Relaxed surfaces of NdMnO3 (Pnma)

Miller indices refer to the conventional cell with roughly a = 5.8 Å, b = 7.6 Å, c = 5.4 Å. A slab's termination, or an adsorbate's site, needn't be the most stable one. Unless it was free, the lattice is the bulk crystal's, which may come from another functional.

A (100) slab with H added as an adsorbate (1 H, 8 Mn, 8 Nd and 24 O atoms, net moment 33 μB), relaxed in r2SCAN+U with the first 12 atoms held:
41
Lattice="5.4349 0 0 0 7.595 0 0 0 26.45" pbc="T T F"
O 1.003 3.962 6.721
O 1.003 7.432 6.722
Nd 0.101 1.901 7.34
O 3.166 5.697 7.448
Mn 2.623 3.867 7.63
Mn 2.622 7.527 7.631
O 2.364 1.9 7.7
Nd 0.033 5.697 7.952
O 4.238 0.32 8.648
O 4.238 3.48 8.648
O 1.584 4.136 9.473
O 1.585 7.26 9.474
Nd 2.845 1.903 10.097
O 4.943 5.699 10.376
Mn 0.009 3.817 10.503
Mn 0.01 7.581 10.501
O 0.482 1.9 10.551
Nd 2.652 5.693 10.951
O 3.907 0.339 11.606
O 3.907 3.463 11.608
O 1.176 4.151 12.341
O 1.189 7.252 12.336
Nd 5.383 1.898 12.971
Mn 2.74 0.032 13.446
Mn 2.741 3.77 13.443
O 3.21 5.695 13.461
O 2.226 1.906 13.569
Nd 0.141 5.703 13.819
O 4.311 0.397 14.528
O 4.32 3.404 14.538
O 1.511 4.056 15.286
O 1.517 7.352 15.264
Nd 2.793 1.906 15.985
O 5.114 5.695 16.224
Mn 5.33 0.033 16.328
Mn 5.332 3.776 16.328
Nd 2.829 5.704 16.498
O 0.528 1.916 17.014
O 3.669 0.159 17.259
O 3.691 3.646 17.265
H 0.143 1.919 17.901

A (100) slab with H added as an adsorbate (1 H, 8 Mn, 8 Nd and 24 O atoms, net moment 33 μB), relaxed in r2SCAN+U with the first 12 atoms held:
41
Lattice="5.4349 0 0 0 7.595 0 0 0 26.45" pbc="T T F"
O 1.003 3.962 6.721
O 1.003 7.432 6.722
Nd 0.101 1.901 7.34
O 3.166 5.697 7.448
Mn 2.623 3.867 7.63
Mn 2.622 7.527 7.631
O 2.364 1.9 7.7
Nd 0.033 5.697 7.952
O 4.238 0.32 8.648
O 4.238 3.48 8.648
O 1.584 4.136 9.473
O 1.585 7.26 9.474
Nd 2.848 1.905 10.104
O 4.965 5.693 10.395
Mn 0.017 3.806 10.511
Mn 0.019 7.591 10.51
O 0.498 1.906 10.579
Nd 2.671 5.694 10.925
O 3.92 0.355 11.609
O 3.918 3.444 11.615
O 1.191 4.131 12.332
O 1.189 7.269 12.315
Nd 5.371 1.9 13.027
O 3.215 5.698 13.322
Mn 2.719 0.011 13.456
Mn 2.731 3.801 13.461
O 2.234 1.911 13.636
Nd 0.127 5.705 13.738
O 4.292 0.301 14.515
O 4.31 3.515 14.523
O 1.446 7.159 15.214
O 1.44 4.217 15.256
Nd 2.763 1.911 16.055
Mn 5.329 0.089 16.33
Mn 5.357 3.726 16.352
O 0.534 1.929 16.622
Nd 2.599 5.718 16.728
O 3.619 0.081 17.223
O 3.674 3.738 17.205
O 0.3 5.641 17.346
H 5.316 5.653 18.214

A (100) slab with H added as an adsorbate (1 H, 8 Mn, 8 Nd and 24 O atoms, net moment 33 μB), relaxed in r2SCAN+U with the first 12 atoms held:
41
Lattice="5.4349 0 0 0 7.595 0 0 0 26.45" pbc="T T F"
O 1.003 3.962 6.721
O 1.003 7.432 6.722
Nd 0.101 1.901 7.34
O 3.166 5.697 7.448
Mn 2.623 3.867 7.63
Mn 2.622 7.527 7.631
O 2.364 1.9 7.7
Nd 0.033 5.697 7.952
O 4.238 0.32 8.648
O 4.238 3.48 8.648
O 1.584 4.136 9.473
O 1.585 7.26 9.474
Nd 2.843 1.905 10.1
O 4.957 5.692 10.378
Mn 0.015 3.814 10.516
Mn 0.015 7.584 10.503
O 0.481 1.906 10.569
Nd 2.66 5.694 10.939
O 3.909 0.346 11.579
O 3.909 3.459 11.621
O 1.2 4.141 12.344
O 1.176 7.242 12.333
Nd 5.364 1.895 13.012
Mn 2.74 0.021 13.393
Mn 2.725 3.782 13.444
O 3.218 5.726 13.399
O 2.226 1.871 13.531
Nd 0.136 5.704 13.846
O 4.281 0.345 14.486
O 4.26 3.447 14.544
O 1.593 4.129 15.169
O 1.498 7.316 15.269
Nd 2.692 1.834 15.947
Mn 5.375 3.686 16.323
O 5.101 5.72 16.262
Mn 5.333 0.055 16.375
Nd 2.823 5.758 16.402
O 0.478 1.828 16.657
O 3.646 0.172 17.24
O 3.439 3.644 17.486
H 3.621 3.3 18.364

A (100) slab (8 Mn, 8 Nd and 24 O atoms, net moment 32 μB), relaxed in r2SCAN+U with the first 12 atoms held:
40
Lattice="5.4349 0 0 0 7.595 0 0 0 26.45" pbc="T T F"
O 1.003 3.962 6.721
O 1.003 7.432 6.722
Nd 0.101 1.901 7.34
O 3.166 5.697 7.448
Mn 2.623 3.867 7.63
Mn 2.622 7.527 7.631
O 2.364 1.9 7.7
Nd 0.033 5.697 7.952
O 4.238 0.32 8.648
O 4.238 3.48 8.648
O 1.584 4.136 9.473
O 1.585 7.26 9.474
Nd 2.847 1.9 10.099
O 4.964 5.697 10.383
Mn 0.016 3.812 10.508
Mn 0.016 7.583 10.507
O 0.486 1.9 10.567
Nd 2.663 5.697 10.942
O 3.911 0.337 11.592
O 3.911 3.462 11.592
O 1.194 4.14 12.354
O 1.194 7.257 12.355
Nd 5.382 1.9 13.008
Mn 2.733 0.016 13.44
Mn 2.734 3.786 13.441
O 3.2 5.698 13.394
O 2.25 1.901 13.558
Nd 0.132 5.698 13.847
O 4.3 0.338 14.474
O 4.301 3.462 14.474
O 1.516 4.112 15.294
O 1.517 7.282 15.291
Nd 2.752 1.901 15.999
Mn 5.341 0.07 16.317
Mn 5.341 3.731 16.316
O 5.091 5.698 16.252
O 0.445 1.899 16.501
Nd 2.824 5.698 16.586
O 3.718 0.162 17.221
O 3.717 3.638 17.219
